Relaxed structures: P63/mmc Hf(10-11) on P-6m2 GaSe(0001)

4 cells of Hf(10-11) on 6 of GaSe(0001), with [1-210] along [1-100]; the film is strained by +2.3% and −1.6% in the plane and −0.2% along its normal. The learned potential PET-MAD placed the film on the substrate, for up to three pairs of terminations. DFT then relaxed up to 6 Å on each side of the interface, with the rest of the substrate held and the rest of the film rigid, and the same atoms of each slab alone.

The interface (Ga48Hf40Se48), relaxed in r2SCAN+rVV10:
136
Lattice="0 6.5122 0 -11.2794 0 0 0 0 56" pbc="T T F"
Se -9.401 1.089 7.432
Se -5.641 1.089 7.432
Se -1.881 1.089 7.432
Se -7.521 4.345 7.432
Se -3.761 4.345 7.432
Se -0.001 4.345 7.432
Ga -7.522 0.003 8.594
Ga -3.762 0.003 8.594
Ga -0.002 0.003 8.594
Ga -9.402 3.259 8.594
Ga -5.642 3.259 8.594
Ga -1.882 3.259 8.594
Ga -7.519 0 11.035
Ga -3.759 0 11.035
Ga 0.001 0 11.035
Ga -9.399 3.256 11.035
Ga -5.639 3.256 11.035
Ga -1.879 3.256 11.035
Se -9.399 1.085 12.195
Se -5.64 1.085 12.195
Se -1.88 1.085 12.195
Se -7.52 4.341 12.195
Se -3.76 4.341 12.195
Se 0 4.341 12.195
Se -7.52 0 15.462
Se -3.76 0 15.462
Se 0 0 15.462
Se -9.399 3.256 15.462
Se -5.64 3.256 15.462
Se -1.88 3.256 15.462
Ga -7.52 2.171 16.62
Ga -3.76 2.171 16.62
Ga 0 2.171 16.62
Ga -9.399 5.427 16.62
Ga -5.64 5.427 16.62
Ga -1.88 5.427 16.62
Ga -7.52 2.171 19.051
Ga -3.76 2.171 19.051
Ga 0 2.171 19.051
Ga -9.399 5.427 19.051
Ga -5.64 5.427 19.051
Ga -1.88 5.427 19.051
Se -7.52 0 20.208
Se -3.76 0 20.208
Se 0 0 20.208
Se -9.399 3.256 20.208
Se -5.64 3.256 20.208
Se -1.88 3.256 20.208
Se -9.399 1.085 23.475
Se -5.64 1.085 23.475
Se -1.88 1.085 23.475
Se -7.52 4.341 23.475
Se -3.76 4.341 23.475
Se 0 4.341 23.475
Ga -7.52 0 24.633
Ga -3.76 0 24.633
Ga 0 0 24.633
Ga -9.399 3.256 24.633
Ga -5.64 3.256 24.633
Ga -1.88 3.256 24.633
Ga -7.52 0 27.065
Ga -3.76 0 27.065
Ga 0 0 27.065
Ga -9.399 3.256 27.065
Ga -5.64 3.256 27.065
Ga -1.88 3.256 27.065
Se -9.399 1.085 28.223
Se -5.64 1.085 28.223
Se -1.88 1.085 28.223
Se -7.52 4.341 28.223
Se -3.76 4.341 28.223
Se 0 4.341 28.223
Se -7.52 0 31.49
Se -3.76 0 31.49
Se 0 0 31.49
Se -9.399 3.256 31.49
Se -5.64 3.256 31.49
Se -1.88 3.256 31.49
Ga -11.268 2.175 32.626
Ga -9.391 5.418 32.628
Ga -1.899 5.438 32.642
Ga -5.637 5.463 32.648
Ga -7.537 2.159 32.709
Ga -3.762 2.162 32.666
Ga -4.35 2.659 34.974
Ga -5.196 5.024 35.002
Ga -6.734 1.846 35.066
Ga -11.149 1.992 35.086
Ga -9.333 5.095 35.097
Ga -1.959 5.328 35.149
Se -1.96 3.021 36.08
Se -7.313 6.079 36.185
Se -11.183 6.332 36.389
Se -9.321 2.978 36.505
Se -3.779 6.355 36.684
Se -5.781 3.189 37.808
Hf -7.633 1.427 38.404
Hf -1.762 6.421 38.616
Hf -7.631 4.922 38.657
Hf -1.788 3.149 38.754
Hf -4.244 1.464 39.114
Hf -10.035 3.135 39.136
Hf -4.223 4.895 39.113
Hf -10.118 6.48 39.086
Hf -6.258 3.17 40.889
Hf -6.231 6.43 40.929
Hf -0.591 1.542 41.02
Hf -0.608 4.797 41.015
Hf -8.77 1.537 41.402
Hf -3.177 3.174 41.492
Hf -8.799 4.789 41.488
Hf -3.141 6.428 41.473
Hf -4.931 1.542 43.405
Hf -10.571 3.17 43.405
Hf -4.931 4.798 43.405
Hf -10.571 6.426 43.405
Hf -1.873 1.543 43.842
Hf -7.513 3.171 43.842
Hf -1.873 4.799 43.842
Hf -7.513 6.427 43.842
Hf -9.309 1.541 45.808
Hf -3.669 3.169 45.808
Hf -9.309 4.797 45.808
Hf -3.669 6.425 45.808
Hf -6.242 1.549 46.312
Hf -0.603 3.177 46.312
Hf -6.242 4.805 46.312
Hf -0.603 6.433 46.312
Hf -2.498 1.541 48.153
Hf -8.138 3.169 48.153
Hf -2.498 4.797 48.153
Hf -8.138 6.425 48.153
Hf -10.667 1.541 48.559
Hf -5.028 3.169 48.559
Hf -10.667 4.797 48.559
Hf -5.028 6.425 48.559

The strained slab of P63/mmc Hf(10-11) alone (Hf40), relaxed in r2SCAN+rVV10:
40
Lattice="0 6.5122 0 -11.2794 0 0 0 0 23.04" pbc="T T F"
Hf -7.547 1.552 6.572
Hf -1.907 3.178 6.571
Hf -7.547 4.808 6.571
Hf -1.907 6.434 6.571
Hf -4.435 1.55 6.997
Hf -10.074 3.179 6.997
Hf -4.435 4.805 6.997
Hf -10.074 6.435 6.998
Hf -0.671 1.55 8.88
Hf -6.31 3.179 8.88
Hf -0.671 4.806 8.88
Hf -6.31 6.436 8.88
Hf -8.863 1.552 9.329
Hf -3.224 3.178 9.328
Hf -8.863 4.808 9.328
Hf -3.224 6.434 9.328
Hf -4.977 1.55 11.302
Hf -10.617 3.178 11.302
Hf -4.977 4.806 11.302
Hf -10.617 6.434 11.302
Hf -1.919 1.552 11.739
Hf -7.559 3.18 11.739
Hf -1.919 4.808 11.739
Hf -7.559 6.436 11.739
Hf -9.354 1.549 13.706
Hf -3.715 3.177 13.706
Hf -9.354 4.805 13.706
Hf -3.715 6.433 13.706
Hf -6.288 1.558 14.21
Hf -0.648 3.186 14.21
Hf -6.288 4.814 14.21
Hf -0.648 6.442 14.21
Hf -2.544 1.549 16.05
Hf -8.184 3.177 16.05
Hf -2.544 4.806 16.05
Hf -8.184 6.434 16.05
Hf -10.713 1.55 16.457
Hf -5.073 3.178 16.457
Hf -10.713 4.806 16.457
Hf -5.073 6.434 16.457

The interface (Ga48Hf40Se48), relaxed in r2SCAN+rVV10:
136
Lattice="0 6.5122 0 -11.2794 0 0 0 0 56" pbc="T T F"
Se -7.521 0.003 7.435
Se -3.761 0.003 7.435
Se -0.001 0.003 7.435
Se -9.4 3.259 7.435
Se -5.641 3.259 7.435
Se -1.881 3.259 7.435
Ga -7.522 2.173 8.597
Ga -3.762 2.173 8.597
Ga -0.002 2.173 8.597
Ga -9.402 5.429 8.597
Ga -5.642 5.429 8.597
Ga -1.882 5.429 8.597
Ga -7.519 2.171 11.037
Ga -3.759 2.171 11.037
Ga 0.001 2.171 11.037
Ga -9.398 5.427 11.037
Ga -5.639 5.427 11.037
Ga -1.879 5.427 11.037
Se -7.52 0 12.198
Se -3.76 0 12.198
Se 0 0 12.198
Se -9.399 3.256 12.198
Se -5.64 3.256 12.198
Se -1.88 3.256 12.198
Se -9.399 1.085 15.465
Se -5.64 1.085 15.465
Se -1.88 1.085 15.465
Se -7.52 4.341 15.465
Se -3.76 4.341 15.465
Se 0 4.341 15.465
Ga -7.52 0 16.623
Ga -3.76 0 16.623
Ga 0 0 16.623
Ga -9.399 3.256 16.623
Ga -5.64 3.256 16.623
Ga -1.88 3.256 16.623
Ga -7.52 0 19.055
Ga -3.76 0 19.055
Ga 0 0 19.055
Ga -9.399 3.256 19.055
Ga -5.64 3.256 19.055
Ga -1.88 3.256 19.055
Se -9.399 1.085 20.213
Se -5.64 1.085 20.213
Se -1.88 1.085 20.213
Se -7.52 4.341 20.213
Se -3.76 4.341 20.213
Se 0 4.341 20.213
Se -7.52 0 23.48
Se -3.76 0 23.48
Se 0 0 23.48
Se -9.399 3.256 23.48
Se -5.64 3.256 23.48
Se -1.88 3.256 23.48
Ga -7.52 2.171 24.638
Ga -3.76 2.171 24.638
Ga 0 2.171 24.638
Ga -9.399 5.427 24.638
Ga -5.64 5.427 24.638
Ga -1.88 5.427 24.638
Ga -7.52 2.171 27.069
Ga -3.76 2.171 27.069
Ga 0 2.171 27.069
Ga -9.399 5.427 27.069
Ga -5.64 5.427 27.069
Ga -1.88 5.427 27.069
Se -7.52 0 28.226
Se -3.76 0 28.226
Se 0 0 28.226
Se -9.399 3.256 28.226
Se -5.64 3.256 28.226
Se -1.88 3.256 28.226
Se -9.399 1.085 31.493
Se -5.64 1.085 31.493
Se -1.88 1.085 31.493
Se -7.52 4.341 31.493
Se -3.76 4.341 31.493
Se 0 4.341 31.493
Ga -3.749 0.005 32.628
Ga -1.872 3.247 32.63
Ga -5.66 3.268 32.645
Ga -9.398 3.294 32.653
Ga -7.522 6.504 32.669
Ga -0.017 6.502 32.714
Ga -8.111 0.484 34.977
Ga -8.963 2.849 35.007
Ga -1.827 2.929 35.099
Ga -10.493 6.184 35.072
Ga -3.641 6.337 35.089
Ga -5.731 3.161 35.151
Se -5.731 0.854 36.084
Se -11.087 3.91 36.188
Se -3.677 4.168 36.393
Se -1.821 0.816 36.511
Se -7.554 4.192 36.685
Se -9.566 1.028 37.81
Hf -0.139 5.78 38.398
Hf -5.545 4.261 38.615
Hf -0.137 2.762 38.659
Hf -5.574 0.992 38.757
Hf -2.542 0.977 39.139
Hf -8.008 2.736 39.113
Hf -2.622 4.32 39.09
Hf -8.027 5.819 39.117
Hf -10.044 1.013 40.889
Hf -10.018 4.272 40.928
Hf -4.394 2.639 41.018
Hf -4.378 5.895 41.02
Hf -1.276 5.891 41.401
Hf -6.965 1.016 41.494
Hf -1.306 2.631 41.49
Hf -6.928 4.269 41.473
Hf -3.078 1.012 43.406
Hf -8.718 2.64 43.406
Hf -3.078 4.268 43.406
Hf -8.718 5.896 43.406
Hf -0.02 1.013 43.843
Hf -5.66 2.641 43.843
Hf -0.02 4.269 43.843
Hf -5.66 5.897 43.843
Hf -7.455 1.01 45.809
Hf -1.816 2.639 45.809
Hf -7.455 4.267 45.809
Hf -1.816 5.895 45.809
Hf -4.389 1.019 46.313
Hf -10.029 2.647 46.313
Hf -4.389 4.275 46.313
Hf -10.029 5.903 46.313
Hf -0.645 1.011 48.154
Hf -6.285 2.639 48.154
Hf -0.645 4.267 48.154
Hf -6.285 5.895 48.154
Hf -8.814 1.011 48.56
Hf -3.175 2.639 48.56
Hf -8.814 4.267 48.56
Hf -3.175 5.895 48.56
